Relaxed structures: P42/mnm MgF2(100) on Fm-3m HfO2(110)

4 cells of MgF2(100) on 3 of HfO2(110), with [001] along [1-1-2]; the film is strained by +1.9% and −4.9% in the plane and +2.4% along its normal. The learned potential PET-MAD placed the film on the substrate, for up to three pairs of terminations. DFT then relaxed up to 6 Å on each side of the interface, with the rest of the substrate held and the rest of the film rigid, and the same atoms of each slab alone.

The interface (64 F, 33 Hf, 32 Mg and 66 O atoms), relaxed in r2SCAN+rVV10:
195
Lattice="3.5624 5.0379 0 -7.1247 5.0379 0 0 0 51.84" pbc="T T F"
O -5.343 3.824 6.771
O -1.781 3.824 6.771
O 1.782 3.824 6.771
O -5.343 6.25 6.774
O -1.781 6.25 6.774
O 1.782 6.25 6.774
Hf -3.561 5.034 7.029
Hf 0.001 5.034 7.029
Hf -3.561 10.072 7.029
Hf -1.779 2.517 8.426
Hf -5.342 7.554 8.426
Hf -1.779 7.554 8.426
O 0.001 1.262 8.598
O -3.56 3.763 8.597
O 0.002 3.763 8.597
O -3.561 6.3 8.598
O 0.001 6.3 8.598
O -3.56 8.801 8.597
Hf -0.001 0 10.45
O -1.78 1.262 10.378
O -5.343 3.783 10.378
O -1.781 3.783 10.378
O 1.782 3.783 10.378
Hf -3.563 5.038 10.45
Hf -0.001 5.038 10.45
O -5.343 6.3 10.378
O -1.78 6.3 10.378
O 0 1.26 12.164
Hf -1.781 2.519 12.164
Hf 1.781 2.519 12.164
O -3.562 3.778 12.164
O 0 3.779 12.164
O -3.562 6.297 12.164
O 0 6.297 12.164
Hf -1.781 7.557 12.164
O -3.562 8.816 12.164
Hf 0 0 13.945
O -1.781 1.259 13.945
O -5.344 3.778 13.945
O -1.781 3.778 13.945
O 1.781 3.779 13.945
Hf -3.562 5.038 13.945
Hf 0 5.038 13.945
O -5.343 6.297 13.945
O -1.781 6.297 13.945
O 0 1.26 15.726
Hf -1.781 2.519 15.726
Hf 1.781 2.519 15.726
O -3.562 3.778 15.726
O 0 3.779 15.726
O -3.562 6.297 15.726
O 0 6.297 15.726
Hf -1.781 7.557 15.726
O -3.562 8.816 15.726
Hf 0 0 17.507
O -1.781 1.259 17.507
O -5.344 3.778 17.507
O -1.781 3.778 17.507
O 1.781 3.779 17.507
Hf -3.562 5.038 17.507
Hf 0 5.038 17.507
O -5.343 6.297 17.507
O -1.781 6.297 17.507
O 0 1.26 19.288
Hf -1.781 2.519 19.288
Hf 1.781 2.519 19.288
O -3.562 3.778 19.288
O 0 3.779 19.288
O -3.562 6.297 19.288
O 0 6.297 19.288
Hf -1.781 7.557 19.288
O -3.562 8.816 19.288
O -1.82 4.07 20.826
Hf -0.103 5.035 21.024
O -5.428 6.444 21.008
Hf 0.001 0.053 21.051
O -5.316 3.953 21.12
O 1.764 3.953 21.107
Hf -3.557 5.064 21.092
O -1.53 1.526 21.176
O -1.835 6.495 21.209
Hf 1.726 2.539 22.737
O -0.181 3.612 22.724
O -3.344 3.548 22.828
O 0.24 6.081 22.809
O -3.573 8.607 22.863
O -4.005 6.06 23.015
Hf -1.647 7.683 22.951
O 0.166 1.064 23.197
Hf -1.681 2.238 23.239
O -1.717 6.163 24.264
Hf -0.024 4.88 24.434
O 1.617 3.491 24.552
O -5.31 4.032 24.558
Hf -3.365 4.886 24.586
Hf -3.75 9.674 24.694
O -1.67 3.641 24.867
O 1.76 5.984 24.886
O -3.34 5.477 26.413
F -6.345 5.604 26.436
F -0.386 5.157 26.499
F -3.906 8.357 26.467
F -3.452 2.865 26.674
Mg -1.991 4.101 27.142
Mg -4.448 6.582 27.512
Mg 0.628 6.402 27.676
Mg -2.667 9.107 27.727
F -1.295 2.327 28.163
F -4.779 4.885 28.603
F -2.921 7.369 28.552
F 0.617 4.836 28.661
F 1.486 2.317 28.895
F -2.152 4.775 28.998
F 3.253 4.846 29.007
F -0.299 7.302 29.159
Mg -0.179 1.622 29.808
Mg -3.718 4.054 30.02
Mg 1.662 4.057 29.976
Mg -1.902 6.524 29.985
F 0.02 3.294 30.831
F 1.841 5.886 30.836
F -3.512 5.827 30.88
F -1.77 8.327 30.875
F -6.194 5.842 31.359
F -4.428 8.351 31.431
F -2.653 3.331 31.463
F -0.86 5.818 31.452
Mg -1.019 4.057 32.322
Mg -4.581 6.575 32.322
Mg 0.763 6.575 32.322
Mg -2.8 9.095 32.322
F -1.173 2.273 33.199
F -4.735 4.792 33.199
F 0.609 4.792 33.199
F -2.954 7.311 33.199
F 1.498 2.276 33.79
F -2.064 4.795 33.79
F 3.279 4.795 33.79
F -0.283 7.314 33.79
Mg -0.128 1.538 34.668
Mg -3.691 4.057 34.668
Mg 1.653 4.057 34.668
Mg -1.909 6.576 34.668
F 0.028 3.32 35.549
F -3.535 5.84 35.549
F 1.809 5.84 35.549
F -1.754 8.358 35.549
F -2.644 3.32 36.136
F -6.207 5.839 36.136
F -0.863 5.839 36.136
F -4.426 8.358 36.136
Mg -1.019 4.057 37.017
Mg -4.581 6.575 37.017
Mg 0.763 6.575 37.017
Mg -2.8 9.095 37.017
F -1.173 2.273 37.894
F -4.735 4.792 37.894
F 0.609 4.792 37.894
F -2.954 7.311 37.894
F 1.498 2.276 38.485
F -2.064 4.795 38.485
F 3.279 4.795 38.485
F -0.283 7.314 38.485
Mg -0.128 1.538 39.363
Mg -3.691 4.057 39.363
Mg 1.653 4.057 39.363
Mg -1.909 6.576 39.363
F 0.008 3.332 40.23
F -3.555 5.851 40.23
F 1.789 5.851 40.23
F -1.773 8.37 40.23
F -2.668 3.336 40.869
F -6.23 5.854 40.869
F -0.886 5.854 40.869
F -4.449 8.373 40.869
Mg -1.017 4.057 41.727
Mg -4.58 6.576 41.727
Mg 0.764 6.576 41.727
Mg -2.798 9.095 41.727
F -1.126 2.244 42.567
F -4.688 4.763 42.567
F 0.656 4.763 42.567
F -2.907 7.282 42.567
F -1.975 4.737 43.293
F -5.537 7.256 43.293
F -0.194 7.256 43.293
F -3.756 9.774 43.293
Mg -0.175 1.574 44.117
Mg -3.738 4.093 44.117
Mg 1.606 4.093 44.117
Mg -1.956 6.612 44.117
F 0.188 3.206 45.056
F -3.374 5.725 45.056
F 1.97 5.725 45.056
F -1.593 8.244 45.056

The strained slab of P42/mnm MgF2(100) alone (64 F and 32 Mg atoms), relaxed in r2SCAN+rVV10:
96
Lattice="3.5624 5.0379 0 -7.1247 5.0379 0 0 0 32" pbc="T T F"
F -2.508 3.208 6.801
F -6.07 5.726 6.801
F -0.726 5.727 6.801
F -4.289 8.245 6.801
Mg -1.082 4.089 7.724
Mg -4.644 6.607 7.724
Mg 0.699 6.608 7.724
Mg -2.863 9.126 7.724
F -1.1 2.212 8.548
F -4.662 4.73 8.548
F 0.681 4.731 8.548
F -2.881 7.249 8.548
F 1.533 2.239 9.274
F -2.03 4.758 9.275
F 3.314 4.758 9.274
F -0.248 7.277 9.275
Mg -0.14 1.532 10.11
Mg -3.702 4.051 10.11
Mg 1.641 4.051 10.11
Mg -1.921 6.57 10.11
F -0.008 3.328 10.972
F -3.57 5.847 10.972
F 1.773 5.847 10.972
F -1.789 8.366 10.972
F -2.68 3.329 11.614
F -6.243 5.848 11.614
F -0.899 5.848 11.614
F -4.462 8.367 11.614
Mg -1.034 4.053 12.479
Mg -4.596 6.572 12.479
Mg 0.747 6.572 12.479
Mg -2.815 9.091 12.479
F -1.188 2.27 13.356
F -4.75 4.789 13.356
F 0.593 4.789 13.356
F -2.969 7.308 13.356
F 1.483 2.273 13.947
F -2.079 4.792 13.947
F 3.264 4.792 13.947
F -0.298 7.311 13.947
Mg -0.143 1.535 14.825
Mg -3.706 4.054 14.825
Mg 1.638 4.054 14.825
Mg -1.925 6.573 14.825
F 0.012 3.317 15.706
F -3.55 5.836 15.706
F 1.793 5.836 15.706
F -1.769 8.355 15.706
F -2.66 3.316 16.292
F -6.222 5.835 16.292
F -0.878 5.835 16.292
F -4.441 8.354 16.292
Mg -1.034 4.053 17.174
Mg -4.596 6.572 17.174
Mg 0.747 6.572 17.174
Mg -2.815 9.091 17.174
F -1.188 2.27 18.051
F -4.75 4.789 18.051
F 0.593 4.789 18.051
F -2.969 7.308 18.051
F 1.483 2.273 18.642
F -2.079 4.792 18.642
F 3.264 4.792 18.642
F -0.298 7.311 18.642
Mg -0.143 1.535 19.52
Mg -3.706 4.054 19.52
Mg 1.638 4.054 19.52
Mg -1.925 6.573 19.52
F -0.008 3.329 20.387
F -3.57 5.848 20.387
F 1.774 5.848 20.387
F -1.789 8.367 20.387
F -2.683 3.332 21.026
F -6.245 5.851 21.026
F -0.902 5.851 21.026
F -4.464 8.37 21.026
Mg -1.033 4.054 21.883
Mg -4.595 6.573 21.883
Mg 0.749 6.573 21.883
Mg -2.814 9.092 21.883
F -1.141 2.241 22.724
F -4.703 4.76 22.724
F 0.64 4.76 22.724
F -2.922 7.279 22.724
F -1.99 4.733 23.45
F -5.553 7.252 23.45
F -0.209 7.252 23.45
F -3.772 9.771 23.45
Mg -0.191 1.571 24.274
Mg -3.753 4.09 24.274
Mg 1.591 4.09 24.274
Mg -1.972 6.609 24.274
F 0.173 3.203 25.213
F -3.389 5.722 25.213
F 1.954 5.722 25.213
F -1.608 8.241 25.213
